Relaxed structures from a DFT study of these cases:
- Ta in place of one Si atom in the top plane of the Si-terminated CoSi2(111) surface
- Ta in place of one Si atom 1.5 Å below the Si-terminated CoSi2(111) surface
- Ta in place of one Si atom 4.5 Å below the Si-terminated CoSi2(111) surface
- Ta in place of one Si atom 6.1 Å below the Si-terminated CoSi2(111) surface

They can include metastable forms, forms that only their symmetry keeps from distorting, and reference structures, such as a clean host or a free molecule. Many lattices were held, and may come from another functional. Learned potentials proposed many of the starting structures, and made any amorphous part.

A slab (16 Co, 31 Si and 1 Ta atoms), relaxed in rev-vdW-DF2 with the first 12 atoms held:
48
Lattice="7.5604 0 0 -3.7802 6.5475 0 0 0 24.3" pbc="T T F"
Si 0 2.183 5.5
Si 3.78 2.183 5.5
Si -1.89 5.456 5.5
Si 1.89 5.456 5.5
Co 1.89 1.091 6.272
Co 5.67 1.091 6.272
Co 0 4.365 6.272
Co 3.78 4.365 6.272
Si 0 0 7.043
Si 3.78 0 7.043
Si -1.89 3.274 7.043
Si 1.89 3.274 7.043
Si 3.78 4.365 8.548
Si 1.888 1.093 8.558
Si 5.673 1.093 8.558
Si 0 4.362 8.558
Co 3.78 -0.001 9.377
Co 1.904 3.281 9.368
Co 5.656 3.282 9.368
Co 3.78 6.531 9.368
Si 0 2.182 10.08
Si 3.78 2.198 10.174
Si -1.904 5.448 10.174
Si 1.904 5.448 10.174
Si 0 6.547 11.59
Si 1.932 3.297 11.665
Si 5.629 3.297 11.665
Si 3.78 6.499 11.665
Co 0 2.182 12.362
Co 3.78 2.185 12.553
Co -1.892 5.454 12.552
Co 1.893 5.454 12.553
Si 1.765 1.163 13.152
Si 5.796 1.163 13.152
Si 0 4.219 13.152
Si 3.78 4.364 13.356
Ta 0 6.547 14.208
Si 0 2.182 14.755
Si 3.78 2.363 15.019
Si -2.047 5.365 15.02
Si 2.047 5.365 15.02
Co 1.845 1.117 15.491
Co 5.715 1.117 15.492
Co 0 4.312 15.491
Co 3.78 4.364 15.9
Si 0 0.1 16.38
Si -1.804 3.223 16.381
Si 1.803 3.223 16.38

A slab (16 Co, 31 Si and 1 Ta atoms), relaxed in rev-vdW-DF2 with the first 12 atoms held:
48
Lattice="7.5604 0 0 -3.7802 6.5475 0 0 0 24.3" pbc="T T F"
Si 0 2.183 5.5
Si 3.78 2.183 5.5
Si -1.89 5.456 5.5
Si 1.89 5.456 5.5
Co 1.89 1.091 6.272
Co 5.67 1.091 6.272
Co 0 4.365 6.272
Co 3.78 4.365 6.272
Si 0 0 7.043
Si 3.78 0 7.043
Si -1.89 3.274 7.043
Si 1.89 3.274 7.043
Si 1.888 1.092 8.56
Si 5.672 1.092 8.56
Si 0 4.363 8.56
Si 3.78 4.365 8.569
Co 0 0.001 9.362
Co 3.78 0 9.37
Co -1.889 3.273 9.362
Co 1.889 3.273 9.362
Si 0 2.183 10.125
Si 3.78 2.187 10.13
Si -1.894 5.454 10.13
Si 1.893 5.454 10.13
Si 3.78 0 11.679
Si 1.895 3.277 11.67
Si 5.664 3.277 11.67
Si 3.78 6.541 11.67
Co 0 2.182 12.438
Co 3.78 2.183 12.446
Co -1.891 5.456 12.446
Co 1.891 5.456 12.446
Si 1.893 1.089 13.213
Si 5.667 1.09 13.214
Si 0 4.368 13.213
Si 3.78 4.365 13.228
Si 0 2.182 14.755
Si 3.78 2.176 14.751
Si -1.884 5.459 14.75
Si 1.886 5.459 14.751
Co 1.907 1.082 15.541
Co 5.654 1.081 15.541
Co 0.001 4.384 15.541
Co 3.781 4.365 15.522
Si 0.001 0.021 16.205
Si -1.871 3.263 16.204
Si 1.872 3.263 16.205
Ta 3.78 0 16.481

A slab (16 Co, 31 Si and 1 Ta atoms), relaxed in rev-vdW-DF2 with the first 12 atoms held:
48
Lattice="7.5604 0 0 -3.7802 6.5475 0 0 0 24.3" pbc="T T F"
Si 0 2.183 5.5
Si 3.78 2.183 5.5
Si -1.89 5.456 5.5
Si 1.89 5.456 5.5
Co 1.89 1.091 6.272
Co 5.67 1.091 6.272
Co 0 4.365 6.272
Co 3.78 4.365 6.272
Si 0 0 7.043
Si 3.78 0 7.043
Si -1.89 3.274 7.043
Si 1.89 3.274 7.043
Si 1.89 1.095 8.566
Si 5.67 1.091 8.556
Si 0.003 4.363 8.566
Si 3.777 4.363 8.566
Co 0 0 9.355
Co 3.78 0 9.355
Co -1.89 3.274 9.355
Co 1.89 3.274 9.366
Si -0.004 2.18 10.13
Si 3.784 2.18 10.13
Si -1.89 5.456 10.15
Si 1.89 5.461 10.13
Si -1.89 3.279 11.672
Si 1.89 3.274 11.675
Si -3.776 6.545 11.672
Si -0.005 6.545 11.672
Co 0.003 2.184 12.441
Co 3.777 2.184 12.441
Co 1.89 5.453 12.442
Co -1.89 5.456 12.48
Si 1.89 1.109 13.243
Si 5.67 1.091 13.237
Si 0.015 4.356 13.243
Si 3.764 4.356 13.243
Si 0.008 2.187 14.755
Si 3.772 2.187 14.755
Si 1.89 5.446 14.755
Ta -1.891 5.456 14.934
Co 5.67 1.091 15.563
Co 1.89 1.161 15.61
Co 0.059 4.33 15.609
Co 3.72 4.33 15.61
Si 3.854 0.042 16.277
Si 7.486 0.042 16.278
Si 5.67 3.189 16.277
Si 1.889 3.274 16.387

A slab (16 Co, 31 Si and 1 Ta atoms), relaxed in rev-vdW-DF2 with the first 12 atoms held:
48
Lattice="7.5604 0 0 -3.7802 6.5475 0 0 0 24.3" pbc="T T F"
Si 0 2.183 5.5
Si 3.78 2.183 5.5
Si -1.89 5.456 5.5
Si 1.89 5.456 5.5
Co 1.89 1.091 6.272
Co 5.67 1.091 6.272
Co 0 4.365 6.272
Co 3.78 4.365 6.272
Si 0 0 7.043
Si 3.78 0 7.043
Si -1.89 3.274 7.043
Si 1.89 3.274 7.043
Si 1.88 1.085 8.562
Si 5.68 1.085 8.562
Si 0 4.365 8.576
Si 3.78 4.376 8.562
Co 0 0 9.374
Co 3.78 0.004 9.377
Co 1.893 3.272 9.377
Co 5.667 3.272 9.376
Si 0 2.196 10.165
Si 3.78 2.182 10.163
Si -1.878 5.449 10.165
Si 1.878 5.449 10.165
Si 3.78 0.007 11.703
Si 1.896 3.27 11.702
Si 5.665 3.27 11.703
Ta 0 0 11.783
Co 3.78 2.182 12.5
Co 0 2.259 12.547
Co -1.823 5.418 12.547
Co 1.824 5.418 12.547
Si 1.926 1.112 13.363
Si 5.635 1.112 13.363
Si 3.78 4.323 13.363
Si 0 4.365 13.503
Si 0 2.19 14.887
Si 3.781 2.182 14.858
Si -1.883 5.452 14.888
Si 1.884 5.452 14.888
Co 1.897 1.095 15.654
Co 5.664 1.095 15.654
Co 3.781 4.357 15.654
Co 0 4.365 15.775
Si 0 0 16.371
Si 3.781 0.018 16.394
Si 1.907 3.264 16.394
Si 5.655 3.264 16.394

A slab (16 Co, 31 Si and 1 Ta atoms), relaxed in rev-vdW-DF2 with the first 12 atoms held:
48
Lattice="7.5604 0 0 -3.7802 6.5475 0 0 0 24.3" pbc="T T F"
Si 0 2.183 5.5
Si 3.78 2.183 5.5
Si -1.89 5.456 5.5
Si 1.89 5.456 5.5
Co 1.89 1.091 6.272
Co 5.67 1.091 6.272
Co 0 4.365 6.272
Co 3.78 4.365 6.272
Si 0 0 7.043
Si 3.78 0 7.043
Si -1.89 3.274 7.043
Si 1.89 3.274 7.043
Si 1.89 1.091 8.501
Si 5.67 1.129 8.56
Si -0.033 4.346 8.56
Si 3.812 4.346 8.56
Co 0.053 0.031 9.392
Co 3.727 0.031 9.392
Co 1.89 3.212 9.392
Co -1.89 3.274 9.413
Si -0.006 2.186 10.217
Si 3.785 2.185 10.217
Si -1.89 5.451 10.217
Ta 1.89 5.456 10.155
Si -1.891 3.274 11.746
Si 0.007 0.005 11.772
Si 3.771 0.005 11.772
Si 1.889 3.264 11.772
Co -0.014 2.191 12.546
Co 3.792 2.19 12.546
Co -1.891 5.442 12.546
Co 1.889 5.457 12.572
Si 1.889 1.092 13.302
Si 5.669 1.083 13.378
Si 0.007 4.37 13.378
Si 3.772 4.37 13.378
Si -0.012 2.189 14.875
Si 3.789 2.189 14.875
Si -1.891 5.445 14.875
Si 1.889 5.457 14.883
Co 1.888 1.092 15.584
Co 5.669 1.099 15.694
Co -0.008 4.362 15.694
Co 3.785 4.362 15.694
Si 0.011 0.008 16.345
Si 3.766 0.008 16.345
Si 1.888 3.26 16.345
Si 5.668 3.275 16.396
